Relaxed point defects in LiCs2Ge3As (P213)

Each is one defect in a periodic cell, named by the atoms that it adds and removes. Nearby atoms may have rearranged, and its site needn't be the most stable one. Unless it was free, the lattice is the bulk crystal's, which may come from another functional.

One interstitial Ge atom (As8Cs16Ge25Li8, charge -2), loosely relaxed in r2SCAN:
57
Lattice="9.5884 9.5884 0 9.5884 0 -9.5884 0 9.5884 -9.5884" pbc="T T T"
Ge 18.152 18.114 -19.073
Ge 10.538 10.607 -18.955
Ge 13.508 13.458 -18.151
Ge 15.344 15.312 -18.154
As 9.362 9.589 -16.951
Li 17.273 17.143 -16.906
Li 11.408 11.446 -16.815
Ge 13.385 10.509 -15.382
Ge 10.532 13.389 -15.332
As 18.394 15.36 -15.271
Ge 15.542 18.392 -15.343
Cs 14.47 14.428 -14.45
Cs 9.657 9.577 -13.829
As 13.631 18.353 -13.655
As 13.515 8.747 -13.57
Ge 15.223 10.562 -13.648
Ge 18.32 13.496 -13.554
Ge 10.609 15.198 -13.572
Ge 5.805 10.528 -13.524
Ge 8.795 13.465 -13.5
Ge 10.522 5.675 -13.445
Li 12.115 16.825 -12.297
Li 16.692 12.066 -12.144
Cs 7.203 7.161 -11.95
Li 12.112 7.197 -11.957
Cs 12.088 11.981 -11.889
Li 7.176 12.1 -11.911
Ge 18.314 10.461 -11.101
Ge 10.583 18.261 -10.973
Ge 13.469 15.359 -10.597
As 15.277 13.552 -10.51
Ge 10.546 8.695 -10.375
Ge 8.745 10.505 -10.39
As 5.708 13.543 -10.363
Ge 13.514 5.716 -10.331
Cs 4.686 9.661 -9.651
Cs 9.577 14.511 -9.661
Cs 9.669 4.678 -9.623
Cs 14.614 9.571 -9.623
Ge 5.635 5.79 -8.783
Ge 13.45 13.606 -8.786
Ge 8.711 8.677 -8.653
As 10.485 10.432 -8.585
Cs 7.152 2.625 -7.193
Li 7.221 7.135 -7.16
Cs 2.346 7.264 -7.225
Cs 7.253 12.036 -7.162
Li 12.044 12.018 -7.247
Cs 12.082 7.203 -7.124
Ge 5.647 8.76 -5.816
Ge 13.687 10.55 -5.809
As 8.789 5.642 -5.708
Ge 10.55 13.53 -5.698
Cs 9.66 9.581 -4.892
Cs 4.761 4.869 -4.822
Cs 7.131 7.112 -2.617
Cs 2.563 2.462 -2.521

One interstitial Ge atom (As8Cs16Ge25Li8, charge +1, atomic moments summing to 0.5 μB), loosely relaxed in r2SCAN:
57
Lattice="9.5884 9.5884 0 9.5884 0 -9.5884 0 9.5884 -9.5884" pbc="T T T"
Ge 17.885 18.051 -18.6
Ge 13.379 13.484 -18.322
Ge 15.198 15.281 -18.264
As 10.235 9.631 -17.594
Li 11.9 11.931 -16.822
Li 16.742 16.531 -16.728
Ge 13.501 10.475 -15.358
Ge 15.385 18.272 -15.397
Ge 10.55 13.501 -15.251
As 18.337 15.227 -15.253
Cs 14.369 14.367 -14.425
Cs 9.611 9.538 -14.105
As 13.561 8.736 -13.551
Ge 5.831 10.485 -13.649
Ge 15.302 10.508 -13.566
As 13.592 18.376 -13.627
Ge 10.521 5.651 -13.489
Ge 18.381 13.437 -13.469
Ge 8.752 13.505 -13.486
Ge 10.507 15.295 -13.468
Li 12.044 7.24 -12.067
Li 16.659 12.094 -12.075
Li 12.119 16.827 -12.113
Cs 7.144 7.165 -12.001
Li 7.142 12.071 -11.998
Cs 12.034 12.006 -11.939
Ge 13.434 5.719 -10.472
Ge 10.467 8.718 -10.519
Ge 8.669 10.516 -10.535
Ge 18.116 10.463 -10.473
As 15.263 13.552 -10.502
Ge 13.462 15.331 -10.463
As 5.638 13.51 -10.444
Ge 10.527 18.281 -10.358
Ge 10.791 1.649 -9.732
Cs 14.266 9.583 -9.653
Cs 9.576 5.05 -9.635
Cs 4.826 9.637 -9.622
Cs 9.576 14.34 -9.596
As 10.443 10.494 -8.753
Ge 5.707 5.727 -8.731
Ge 8.674 8.742 -8.746
Ge 13.528 13.521 -8.706
Li 11.986 11.969 -7.284
Cs 7.293 2.484 -7.172
Li 7.274 7.181 -7.204
Cs 7.2 12.033 -7.186
Cs 11.989 7.215 -7.135
Cs 2.609 6.955 -6.954
Ge 13.638 10.5 -5.879
Ge 5.748 8.728 -5.751
As 8.764 5.694 -5.685
Ge 10.519 13.452 -5.711
Cs 5.041 4.834 -4.926
Cs 9.617 9.61 -4.841
Cs 2.845 2.657 -2.865
Cs 7.072 7.069 -2.488

One interstitial Ge atom (As8Cs16Ge25Li8, charge +3, atomic moments summing to 0.5 μB), loosely relaxed in r2SCAN:
57
Lattice="9.5884 9.5884 0 9.5884 0 -9.5884 0 9.5884 -9.5884" pbc="T T T"
As 10.418 10.387 -18.335
Ge 18.234 18.203 -18.31
Ge 14.971 15.341 -18.108
Li 11.774 11.976 -16.813
Li 16.814 16.768 -16.631
Ge 13.651 10.675 -15.532
As 18.347 15.227 -15.211
Ge 10.447 13.4 -15.116
Ge 15.353 18.336 -15.133
Cs 9.565 9.605 -14.596
Cs 14.477 14.364 -14.215
As 13.597 8.832 -13.853
Ge 15.357 10.56 -13.657
Ge 10.557 5.516 -13.461
Ge 18.298 13.412 -13.477
Ge 5.784 10.495 -13.318
Ge 8.677 13.423 -13.31
Ge 10.451 15.17 -13.314
As 13.617 18.349 -13.319
Li 12.168 7.253 -12.558
Cs 7.197 7.035 -11.962
Li 16.7 11.984 -11.963
Cs 12.169 12.065 -12.046
Li 12.015 16.798 -12.009
Li 6.908 12.237 -11.867
Ge 10.681 8.961 -11.224
Ge 13.883 6.586 -10.587
Ge 18.235 10.365 -10.531
Ge 10.448 18.175 -10.48
As 15.168 13.493 -10.437
Ge 13.396 15.288 -10.423
Ge 8.754 10.005 -10.096
Ge 11.346 6.906 -9.956
Cs 4.698 9.473 -9.59
Cs 9.112 4.279 -9.46
Cs 9.628 14.433 -9.534
Cs 14.628 9.847 -9.446
Ge 12.747 4.667 -8.853
As 11.018 9.762 -8.864
Ge 5.596 5.67 -8.656
Ge 9.303 7.94 -8.745
Ge 13.395 13.492 -8.66
Li 12.024 11.854 -7.182
Cs 7.216 12.141 -7.192
Li 7.208 6.971 -7.109
Cs 2.369 7.189 -7.142
Cs 7.121 2.395 -6.942
Cs 12.083 7.168 -6.443
Ge 5.856 8.879 -5.953
Ge 10.465 13.362 -5.701
As 8.699 5.599 -5.531
Ge 13.561 10.529 -5.511
Cs 4.762 4.818 -4.829
Cs 9.582 9.62 -4.785
Cs 7.328 7.309 -2.567
Cs 2.252 2.237 -2.379
As 4.928 4.189 -0.927

One interstitial Ge atom (As8Cs16Ge25Li8, charge -1, atomic moments summing to 0.5 μB), loosely relaxed in r2SCAN:
57
Lattice="9.5884 9.5884 0 9.5884 0 -9.5884 0 9.5884 -9.5884" pbc="T T T"
Ge 10.8 10.613 -18.882
Ge 13.503 13.507 -18.19
Ge 15.315 15.326 -18.19
As 9.335 9.68 -17.159
Li 11.861 11.847 -16.952
Li 17.022 16.896 -16.915
Ge 13.461 10.526 -15.354
Ge 15.486 18.391 -15.359
Ge 10.509 13.362 -15.328
As 18.364 15.343 -15.256
Cs 14.434 14.411 -14.444
Cs 9.682 9.605 -13.831
As 13.621 18.341 -13.654
As 13.533 8.75 -13.57
Ge 15.287 10.519 -13.599
Ge 10.595 15.177 -13.569
Ge 10.529 5.685 -13.46
Ge 5.778 10.531 -13.54
Ge 8.769 13.46 -13.512
Ge 18.338 13.499 -13.53
Li 12.078 16.82 -12.272
Li 16.718 12.058 -12.065
Cs 7.212 7.16 -11.959
Li 12.093 7.222 -11.985
Cs 12.087 11.972 -11.891
Li 7.163 12.088 -11.934
Ge 10.533 18.267 -10.89
Ge 18.336 10.477 -10.824
Ge 13.454 15.366 -10.579
As 15.255 13.564 -10.5
Ge 13.508 5.733 -10.378
Ge 10.52 8.69 -10.415
Ge 8.721 10.493 -10.435
As 5.703 13.541 -10.378
Cs 4.816 9.643 -9.668
Cs 9.585 14.399 -9.669
Cs 9.661 4.691 -9.61
Cs 14.542 9.567 -9.63
Ge 8.504 17.919 -9.424
Ge 5.63 5.799 -8.776
Ge 13.439 13.613 -8.768
Ge 8.698 8.685 -8.673
As 10.468 10.441 -8.629
Li 12.01 12.012 -7.264
Li 7.235 7.129 -7.173
Cs 2.356 7.274 -7.191
Cs 7.238 12.055 -7.157
Cs 7.08 2.663 -7.136
Cs 12.041 7.196 -7.125
Ge 5.686 8.746 -5.799
Ge 13.629 10.545 -5.806
As 8.794 5.639 -5.722
Ge 10.542 13.535 -5.708
Cs 9.627 9.6 -4.889
Cs 4.748 4.884 -4.839
Cs 7.139 7.071 -2.647
Cs 2.579 2.461 -2.536

One interstitial As atom (As9Cs16Ge24Li8, charge +1), loosely relaxed in r2SCAN:
57
Lattice="9.5884 9.5884 0 9.5884 0 -9.5884 0 9.5884 -9.5884" pbc="T T T"
Ge 13.423 13.166 -18.471
As 10.356 10.376 -18.312
Ge 18.168 18.132 -18.322
As 14.183 15.244 -17.44
Li 11.775 11.823 -16.852
Li 16.783 16.676 -16.624
Ge 13.446 10.584 -15.317
Ge 10.586 13.523 -15.325
Ge 15.197 18.268 -15.33
As 18.343 15.275 -15.138
Cs 9.539 9.586 -14.406
Cs 14.306 14.397 -14.04
As 13.517 8.773 -13.567
Ge 5.71 10.476 -13.554
Ge 15.249 10.566 -13.561
Ge 8.762 13.423 -13.559
Ge 10.471 15.243 -13.504
As 13.49 18.36 -13.499
Ge 10.534 5.632 -13.361
Ge 18.32 13.48 -13.387
Li 7.164 12.007 -12.134
Li 11.955 7.366 -12.033
Li 11.974 16.836 -12.046
Cs 7.171 7.181 -11.934
Cs 11.995 11.914 -11.904
Li 16.702 12.021 -11.913
Ge 8.591 10.529 -10.563
Ge 18.161 10.382 -10.48
As 5.72 13.339 -10.471
Ge 10.394 18.188 -10.48
Ge 10.392 8.722 -10.447
As 15.23 13.528 -10.403
Ge 13.436 15.315 -10.427
Ge 13.522 5.728 -10.349
Cs 4.734 9.491 -9.6
Cs 9.803 14.344 -9.644
Cs 9.532 4.794 -9.52
Cs 14.34 9.592 -9.542
Ge 6.395 15.494 -9.46
As 10.322 10.564 -8.75
Ge 8.545 8.805 -8.731
Ge 5.639 5.728 -8.646
Ge 13.462 13.532 -8.634
Cs 7.2 2.375 -7.177
Li 7.211 7.193 -7.151
Li 11.909 11.971 -7.231
Cs 2.337 7.209 -7.073
Cs 7.217 12.119 -7.093
Cs 11.537 7.598 -6.877
Ge 5.654 8.81 -5.804
As 8.706 5.613 -5.728
Ge 13.481 10.546 -5.703
Ge 10.523 13.479 -5.593
Cs 4.812 4.772 -4.804
Cs 9.492 9.832 -4.756
Cs 7.35 7.371 -2.808
Cs 2.327 2.224 -2.372

One interstitial As atom (As9Cs16Ge24Li8, charge +3), loosely relaxed in r2SCAN:
57
Lattice="9.5884 9.5884 0 9.5884 0 -9.5884 0 9.5884 -9.5884" pbc="T T T"
As 10.445 10.409 -18.283
Ge 13.345 13.51 -18.271
Ge 18.249 18.245 -18.308
Li 11.837 11.904 -16.754
Li 16.807 16.811 -16.696
Ge 13.612 10.651 -15.391
As 18.238 15.152 -15.28
Ge 15.348 18.344 -15.223
Ge 10.551 13.474 -15.135
Cs 9.605 9.596 -14.454
Cs 14.385 14.428 -14.261
Ge 10.589 5.525 -13.685
As 13.569 8.802 -13.705
Ge 15.341 10.556 -13.56
Ge 18.31 13.398 -13.504
Ge 5.748 10.491 -13.376
As 13.585 18.331 -13.446
Ge 8.793 13.446 -13.321
Ge 10.526 15.237 -13.339
Li 11.867 7.369 -12.608
Cs 7.212 7.123 -11.98
Li 12.035 16.86 -12.016
Cs 12.209 11.953 -11.917
Li 16.739 12.047 -11.914
Li 7.132 12.086 -11.908
Ge 12.666 5.256 -10.703
Ge 9.091 10.322 -10.614
As 5.46 14.01 -10.585
Ge 18.285 10.455 -10.487
Ge 10.473 18.226 -10.46
As 15.267 13.626 -10.438
Ge 13.47 15.388 -10.434
As 12.99 7.667 -10.337
Ge 10.494 8.139 -10.283
Cs 4.736 9.55 -9.598
Cs 9.736 14.45 -9.599
Cs 9.318 4.569 -9.4
Cs 14.798 10.168 -9.238
Ge 14.553 6.096 -8.82
As 10.655 10.264 -8.757
Ge 5.682 5.823 -8.674
Ge 8.776 8.641 -8.582
Ge 13.524 13.616 -8.632
Cs 2.404 7.247 -7.16
Li 12.09 11.928 -7.248
Cs 7.231 11.999 -7.242
Li 7.258 7.08 -7.047
Cs 7.3 2.506 -6.863
Cs 11.885 7.242 -6.747
Ge 5.79 8.815 -5.816
Ge 10.415 13.289 -5.773
Ge 13.57 10.534 -5.612
As 8.731 5.638 -5.508
Cs 4.787 4.844 -4.84
Cs 9.546 9.553 -4.72
Cs 2.293 2.124 -2.464
Cs 7.177 7.33 -2.422

One interstitial As atom (As9Cs16Ge24Li8, charge -1), loosely relaxed in r2SCAN:
57
Lattice="9.5884 9.5884 0 9.5884 0 -9.5884 0 9.5884 -9.5884" pbc="T T T"
Ge 13.196 13.543 -18.432
As 10.413 10.508 -18.34
Ge 17.977 18.269 -18.276
Ge 15.523 14.417 -17.9
Li 11.857 11.959 -16.915
Li 16.75 16.672 -16.586
Ge 13.44 10.594 -15.356
Ge 10.503 13.485 -15.304
As 18.357 15.234 -15.168
Ge 15.267 18.27 -15.188
Cs 9.547 9.593 -14.442
Cs 14.381 14.384 -14.368
As 13.446 8.813 -13.571
Ge 15.218 10.562 -13.568
Ge 10.493 15.308 -13.566
Ge 5.705 10.546 -13.465
Ge 8.7 13.54 -13.524
Ge 10.533 5.618 -13.378
Ge 18.334 13.445 -13.414
As 13.501 18.417 -13.391
Li 12.099 7.216 -12.022
Li 7.167 12.043 -11.973
Cs 11.829 12.13 -11.973
Li 11.89 16.915 -12.006
Cs 7.139 7.189 -11.934
Li 16.699 12.053 -11.95
Ge 10.481 8.684 -10.592
Ge 13.766 5.847 -10.462
Ge 8.651 10.455 -10.52
As 5.463 13.243 -10.522
As 15.166 13.64 -10.462
Ge 18.126 10.504 -10.415
Ge 13.345 15.401 -10.446
Ge 10.271 18.236 -10.412
Cs 14.153 10.068 -9.827
Cs 4.681 9.682 -9.568
Cs 9.374 14.496 -9.564
Cs 9.559 4.768 -9.547
As 15.425 7.168 -9.064
Ge 8.746 8.627 -8.774
As 10.474 10.428 -8.786
Ge 5.569 5.82 -8.682
Ge 13.404 13.618 -8.66
Li 7.194 7.214 -7.184
Cs 12.171 7.248 -7.236
Li 11.941 11.956 -7.227
Cs 7.158 2.406 -7.143
Cs 2.284 7.251 -7.115
Cs 7.473 11.675 -6.983
As 8.718 5.675 -5.753
Ge 5.61 8.771 -5.768
Ge 13.524 10.501 -5.691
Ge 10.546 13.445 -5.601
Cs 9.733 9.491 -4.777
Cs 4.779 4.78 -4.682
Cs 7.234 7.303 -2.649
Cs 2.279 2.282 -2.355

One interstitial As atom (As9Cs16Ge24Li8, charge -3), loosely relaxed in r2SCAN:
57
Lattice="9.5884 9.5884 0 9.5884 0 -9.5884 0 9.5884 -9.5884" pbc="T T T"
As 10.534 10.632 -18.498
Ge 17.894 17.97 -18.359
Ge 13.147 13.454 -18.174
As 14.634 15.618 -17.382
Li 11.676 11.985 -16.808
Li 16.795 16.624 -16.51
Ge 13.377 10.669 -15.471
Ge 15.415 18.307 -15.182
Ge 10.396 13.416 -15.141
As 18.469 15.362 -15.09
Cs 9.593 9.598 -14.438
Cs 14.214 14.301 -14.243
Ge 15.161 10.595 -13.688
As 13.519 8.71 -13.538
Ge 18.313 13.472 -13.465
As 13.569 18.286 -13.486
Ge 5.692 10.538 -13.391
Ge 8.578 13.523 -13.366
Ge 10.386 15.266 -13.444
Ge 10.642 5.513 -13.307
Li 16.742 11.897 -12.004
Li 11.879 16.917 -12.017
Cs 7.168 7.156 -11.916
Cs 12.108 11.792 -11.898
Li 12.254 7.166 -11.805
Li 6.939 12.245 -11.678
As 4.771 13.043 -10.686
Ge 8.657 10.516 -10.609
Ge 10.423 8.665 -10.516
Ge 13.488 15.286 -10.463
Ge 18.116 10.354 -10.38
As 15.289 13.49 -10.446
Ge 14.103 5.895 -10.303
Ge 10.315 18.147 -10.303
Cs 9.977 14.243 -9.711
Cs 9.701 4.68 -9.636
Cs 4.597 9.693 -9.565
Cs 14.408 9.355 -9.443
Ge 6.891 15.726 -9.418
Ge 8.572 8.767 -8.792
As 10.391 10.472 -8.769
Ge 5.698 5.689 -8.682
Ge 13.528 13.503 -8.657
Cs 7.038 12.49 -7.499
Li 7.178 7.211 -7.176
Li 12.008 11.907 -7.222
Cs 7.24 2.348 -7.144
Cs 2.313 7.265 -7.102
Cs 11.639 7.31 -7.012
Ge 5.522 8.823 -5.885
As 8.621 5.616 -5.66
Ge 13.59 10.453 -5.701
Ge 10.533 13.487 -5.66
Cs 9.275 9.829 -5.11
Cs 4.77 4.76 -4.561
Cs 7.309 7.535 -2.831
Cs 2.045 1.948 -2.61

One interstitial As atom (As9Cs16Ge24Li8, charge +2, atomic moments summing to 0.5 μB), loosely relaxed in r2SCAN:
57
Lattice="9.5884 9.5884 0 9.5884 0 -9.5884 0 9.5884 -9.5884" pbc="T T T"
As 10.439 10.41 -18.289
Ge 18.243 18.252 -18.314
Ge 13.454 13.473 -18.217
Li 11.852 11.933 -16.782
Li 16.764 16.802 -16.73
Ge 13.598 10.626 -15.43
As 18.268 15.193 -15.339
Ge 15.349 18.349 -15.226
Ge 10.549 13.483 -15.149
Cs 9.597 9.599 -14.45
Cs 14.385 14.412 -14.288
As 13.56 8.813 -13.703
Ge 15.329 10.546 -13.582
Ge 18.252 13.405 -13.563
Ge 10.421 5.573 -13.504
As 13.582 18.334 -13.46
Ge 5.746 10.505 -13.399
Ge 8.79 13.456 -13.332
Ge 10.534 15.238 -13.345
Li 11.894 7.359 -12.572
Cs 7.196 7.123 -11.979
Li 12.048 16.858 -12.014
Cs 12.202 11.92 -11.901
Li 16.725 12.04 -11.949
Li 7.152 12.066 -11.891
Ge 12.729 5.196 -10.678
Ge 9.047 10.312 -10.603
As 5.511 13.906 -10.557
Ge 18.278 10.458 -10.5
Ge 10.464 18.229 -10.473
As 15.264 13.607 -10.431
Ge 13.47 15.377 -10.432
As 13.041 7.644 -10.343
Ge 10.524 8.212 -10.296
Cs 4.747 9.551 -9.598
Cs 9.72 14.438 -9.598
Cs 9.344 4.603 -9.46
Cs 14.797 10.174 -9.2
Ge 14.655 6.058 -8.827
Ge 5.676 5.792 -8.658
As 10.595 10.293 -8.701
Ge 8.774 8.62 -8.59
Ge 13.497 13.607 -8.64
Li 12.04 11.947 -7.218
Cs 7.284 11.998 -7.223
Li 7.256 7.084 -7.062
Cs 2.384 7.227 -7.124
Cs 7.295 2.528 -6.894
Cs 11.911 7.239 -6.782
Ge 5.768 8.809 -5.844
Ge 10.49 13.424 -5.73
Ge 13.564 10.549 -5.615
As 8.735 5.657 -5.512
Cs 4.763 4.828 -4.812
Cs 9.548 9.567 -4.74
Cs 2.282 2.116 -2.466
Cs 7.143 7.33 -2.424

One interstitial As atom (As9Cs16Ge24Li8, charge -2, atomic moments summing to 0.4 μB), loosely relaxed in r2SCAN:
57
Lattice="9.5884 9.5884 0 9.5884 0 -9.5884 0 9.5884 -9.5884" pbc="T T T"
As 10.515 10.594 -18.467
Ge 17.901 17.98 -18.349
Ge 13.239 13.43 -18.225
As 14.614 15.555 -17.441
Li 11.709 11.958 -16.816
Li 16.764 16.658 -16.525
Ge 13.347 10.579 -15.361
Ge 10.409 13.407 -15.161
Ge 15.384 18.32 -15.178
As 18.43 15.356 -15.11
Cs 9.548 9.598 -14.441
Cs 14.218 14.356 -14.211
Ge 15.215 10.598 -13.673
As 13.524 8.752 -13.569
Ge 18.301 13.477 -13.467
Ge 10.414 15.253 -13.463
As 13.55 18.3 -13.474
Ge 5.686 10.536 -13.379
Ge 8.598 13.52 -13.389
Ge 10.604 5.546 -13.326
Li 16.751 11.922 -11.972
Li 11.882 16.906 -12.013
Cs 7.178 7.162 -11.915
Cs 12.086 11.826 -11.882
Li 12.187 7.19 -11.83
Li 6.988 12.253 -11.699
As 4.801 13.026 -10.729
Ge 8.66 10.526 -10.591
Ge 10.422 8.683 -10.504
Ge 13.479 15.287 -10.46
Ge 14.094 5.885 -10.374
Ge 18.111 10.346 -10.375
As 15.281 13.496 -10.449
Ge 10.31 18.142 -10.314
Cs 9.973 14.271 -9.678
Cs 9.682 4.682 -9.597
Cs 4.596 9.645 -9.594
Cs 14.391 9.39 -9.43
Ge 6.865 15.721 -9.444
Ge 8.572 8.776 -8.781
As 10.391 10.482 -8.752
Ge 5.688 5.692 -8.683
Ge 13.525 13.498 -8.66
Cs 7.065 12.415 -7.454
Li 7.197 7.187 -7.19
Li 11.996 11.917 -7.216
Cs 7.23 2.347 -7.145
Cs 2.307 7.253 -7.107
Cs 11.657 7.36 -6.971
Ge 5.577 8.83 -5.886
As 8.645 5.613 -5.677
Ge 13.571 10.48 -5.675
Ge 10.518 13.494 -5.658
Cs 9.324 9.82 -5.077
Cs 4.761 4.732 -4.613
Cs 7.35 7.513 -2.841
Cs 2.015 1.967 -2.59

Cs in place of one Ge atom (As8Cs17Ge23Li8, charge +1), relaxed in r2SCAN:
56
Lattice="9.5884 9.5884 0 9.5884 0 -9.5884 0 9.5884 -9.5884" pbc="T T T"
Ge 13.488 13.482 -18.214
Ge 15.264 15.264 -18.242
As 10.278 10.664 -18.139
Ge 18.022 18.497 -18.104
Li 11.808 12.049 -16.718
Li 16.812 16.69 -16.688
Ge 13.473 10.53 -15.322
Ge 15.172 18.234 -15.255
As 18.337 15.188 -15.227
Ge 10.746 13.809 -14.997
Cs 14.688 14.145 -14.51
Cs 9.536 9.709 -14.425
Ge 5.71 10.485 -13.552
As 13.498 8.764 -13.535
Ge 15.28 10.498 -13.543
Ge 18.365 13.398 -13.456
Ge 8.739 13.477 -13.519
Ge 10.506 5.624 -13.441
As 13.372 18.489 -13.444
Ge 10.106 15.537 -13.191
Li 12.584 16.087 -13.088
Cs 7.226 7.146 -11.996
Li 12.04 7.212 -12.033
Li 16.743 11.975 -11.97
Li 7.141 12.054 -11.998
Cs 12.021 11.913 -11.945
Ge 13.524 15.187 -10.765
Cs 11.258 17.805 -10.702
Ge 8.675 10.456 -10.556
Ge 10.454 8.655 -10.539
Ge 13.443 5.698 -10.402
As 5.647 13.5 -10.432
As 15.299 13.484 -10.356
Ge 17.989 10.477 -10.219
Cs 9.462 14.211 -9.551
Cs 9.556 4.722 -9.499
Cs 14.304 9.624 -9.532
Cs 4.996 9.754 -9.505
Ge 5.515 5.861 -8.803
Ge 8.671 8.672 -8.76
As 10.444 10.43 -8.764
Ge 13.357 13.635 -8.778
Li 11.945 11.981 -7.304
Li 7.178 7.159 -7.205
Cs 11.973 7.235 -7.22
Cs 7.307 11.933 -7.159
Cs 7.098 2.615 -7.063
Cs 2.345 7.224 -6.937
As 8.723 5.712 -5.668
Ge 5.672 8.722 -5.738
Ge 13.494 10.543 -5.749
Ge 10.563 13.428 -5.647
Cs 9.554 9.574 -4.93
Cs 4.797 4.818 -4.778
Cs 2.436 2.522 -2.279
Cs 6.922 7.218 -2.333

Cs in place of one Ge atom (As8Cs17Ge23Li8, charge +3), relaxed in r2SCAN:
56
Lattice="9.5884 9.5884 0 9.5884 0 -9.5884 0 9.5884 -9.5884" pbc="T T T"
Ge 13.544 13.504 -18.295
Ge 15.32 15.297 -18.33
As 9.986 10.743 -17.922
Ge 17.779 18.756 -17.834
Li 12.003 12.01 -16.796
Li 16.708 16.653 -16.589
Ge 13.547 10.474 -15.366
As 18.354 15.195 -15.285
Ge 10.562 13.54 -15.226
Ge 15.133 18.229 -15.209
Cs 14.61 14.123 -14.599
Cs 9.585 9.602 -14.228
As 13.531 8.741 -13.559
Ge 15.336 10.449 -13.558
Ge 10.482 5.643 -13.465
Ge 5.702 10.499 -13.531
Ge 18.347 13.421 -13.499
Ge 8.755 13.475 -13.487
Ge 10.391 15.335 -13.354
As 13.35 18.546 -13.38
Li 12.772 16.15 -12.93
Li 12.034 7.22 -12.069
Li 16.648 12.106 -12.054
Cs 7.211 7.101 -12.01
Cs 12.073 11.915 -11.977
Li 7.164 12.023 -11.991
Cs 10.997 17.809 -10.795
Ge 8.701 10.429 -10.566
Ge 13.496 15.234 -10.614
Ge 13.479 5.736 -10.458
Ge 10.481 8.635 -10.545
As 5.683 13.526 -10.507
As 15.295 13.474 -10.326
Ge 17.89 10.801 -10.066
Cs 14.193 9.573 -9.584
Cs 5.092 9.675 -9.581
Cs 9.534 14.067 -9.565
Cs 9.596 4.903 -9.545
Ge 8.699 8.647 -8.775
As 10.467 10.407 -8.776
Ge 5.579 5.81 -8.736
Ge 13.387 13.594 -8.711
Li 11.934 11.953 -7.29
Li 7.233 7.143 -7.2
Cs 12.004 7.169 -7.19
Cs 7.298 11.927 -7.206
Cs 2.414 7.148 -6.937
Cs 6.88 2.809 -6.845
As 8.776 5.714 -5.667
Ge 5.727 8.672 -5.749
Ge 13.464 10.54 -5.72
Ge 10.561 13.429 -5.665
Cs 9.595 9.587 -5.067
Cs 4.706 4.878 -4.697
Cs 7.004 7.14 -2.456
Cs 2.469 2.597 -2.349

Cs in place of one Ge atom (As8Cs17Ge23Li8, charge -1), relaxed in r2SCAN:
56
Lattice="9.5884 9.5884 0 9.5884 0 -9.5884 0 9.5884 -9.5884" pbc="T T T"
Ge 13.476 13.497 -18.255
Ge 15.255 15.28 -18.268
As 10.286 10.522 -18.224
Ge 18.072 18.369 -18.221
Li 11.834 11.895 -16.883
Li 16.869 16.745 -16.782
Ge 13.488 10.532 -15.303
Ge 15.288 18.202 -15.264
Ge 10.602 13.469 -15.209
As 18.314 15.227 -15.245
Cs 14.583 14.176 -14.569
Cs 9.503 9.657 -14.504
Ge 5.785 10.502 -13.6
As 13.524 8.764 -13.52
Ge 15.301 10.514 -13.519
Ge 18.286 13.41 -13.489
Ge 8.792 13.488 -13.461
Ge 10.45 5.625 -13.424
Ge 10.566 15.258 -13.394
As 13.4 18.605 -13.274
Li 12.867 16.197 -12.695
Cs 7.182 7.18 -11.964
Li 12.014 7.227 -12.046
Li 7.148 12.057 -12.002
Cs 12.024 11.952 -11.895
Li 16.726 12.023 -11.898
Cs 10.729 17.925 -11.256
As 15.067 13.734 -10.571
Ge 10.45 8.662 -10.506
Ge 8.656 10.461 -10.539
As 5.633 13.523 -10.473
Ge 13.433 5.726 -10.428
Ge 17.964 10.656 -10.253
Ge 13.238 15.556 -10.166
Cs 9.44 4.655 -9.459
Cs 4.796 9.656 -9.54
Cs 14.463 9.691 -9.466
Cs 9.538 14.327 -9.511
Ge 5.653 5.729 -8.654
Ge 8.662 8.682 -8.735
As 10.431 10.452 -8.748
Ge 13.464 13.542 -8.675
Cs 7.243 11.964 -7.247
Li 11.975 11.951 -7.231
Cs 7.204 2.452 -7.112
Li 7.24 7.142 -7.127
Cs 12.009 7.185 -7.119
Cs 2.285 7.282 -6.961
Ge 5.696 8.73 -5.719
Ge 13.53 10.443 -5.738
As 8.84 5.695 -5.637
Ge 10.526 13.451 -5.645
Cs 9.549 9.66 -4.956
Cs 4.827 4.736 -4.798
Cs 7.064 7.213 -2.332
Cs 2.316 2.52 -2.218

Cs in place of one Ge atom (As8Cs17Ge23Li8, charge +2, atomic moments summing to 0.4 μB), relaxed in r2SCAN:
56
Lattice="9.5884 9.5884 0 9.5884 0 -9.5884 0 9.5884 -9.5884" pbc="T T T"
Ge 15.27 15.269 -18.262
Ge 13.499 13.482 -18.24
As 10.131 10.691 -18.061
Ge 17.962 18.562 -18.041
Li 11.889 12.058 -16.706
Li 16.776 16.662 -16.648
Ge 13.497 10.506 -15.334
Ge 15.19 18.261 -15.271
As 18.357 15.192 -15.242
Ge 10.72 13.778 -15.036
Cs 14.693 14.143 -14.535
Cs 9.555 9.651 -14.314
As 13.503 8.759 -13.533
Ge 5.689 10.478 -13.531
Ge 15.294 10.484 -13.545
Ge 18.371 13.407 -13.469
Ge 8.726 13.457 -13.534
As 13.381 18.443 -13.474
Ge 10.508 5.632 -13.441
Ge 10.125 15.488 -13.194
Li 12.6 16.029 -13.113
Cs 7.216 7.141 -12.01
Li 12.036 7.22 -12.03
Cs 12.025 11.913 -11.964
Li 7.134 12.043 -11.991
Li 16.709 12.035 -12.015
Ge 13.536 15.175 -10.766
Cs 11.26 17.793 -10.732
Ge 8.677 10.455 -10.553
Ge 10.454 8.657 -10.535
As 5.652 13.514 -10.455
Ge 13.441 5.709 -10.41
As 15.317 13.474 -10.339
Ge 17.984 10.584 -10.196
Cs 14.243 9.616 -9.557
Cs 9.472 14.141 -9.556
Cs 9.57 4.829 -9.523
Cs 5.076 9.746 -9.514
Ge 5.523 5.856 -8.8
Ge 8.676 8.673 -8.756
As 10.446 10.432 -8.763
Ge 13.36 13.626 -8.778
Li 11.946 11.978 -7.302
Li 7.181 7.157 -7.206
Cs 11.985 7.231 -7.216
Cs 7.318 11.93 -7.163
Cs 6.982 2.694 -6.986
Cs 2.392 7.168 -6.911
As 8.724 5.719 -5.662
Ge 5.688 8.699 -5.727
Ge 13.478 10.539 -5.738
Ge 10.576 13.429 -5.647
Cs 9.561 9.567 -4.984
Cs 4.782 4.848 -4.731
Cs 6.929 7.197 -2.352
Cs 2.476 2.554 -2.336
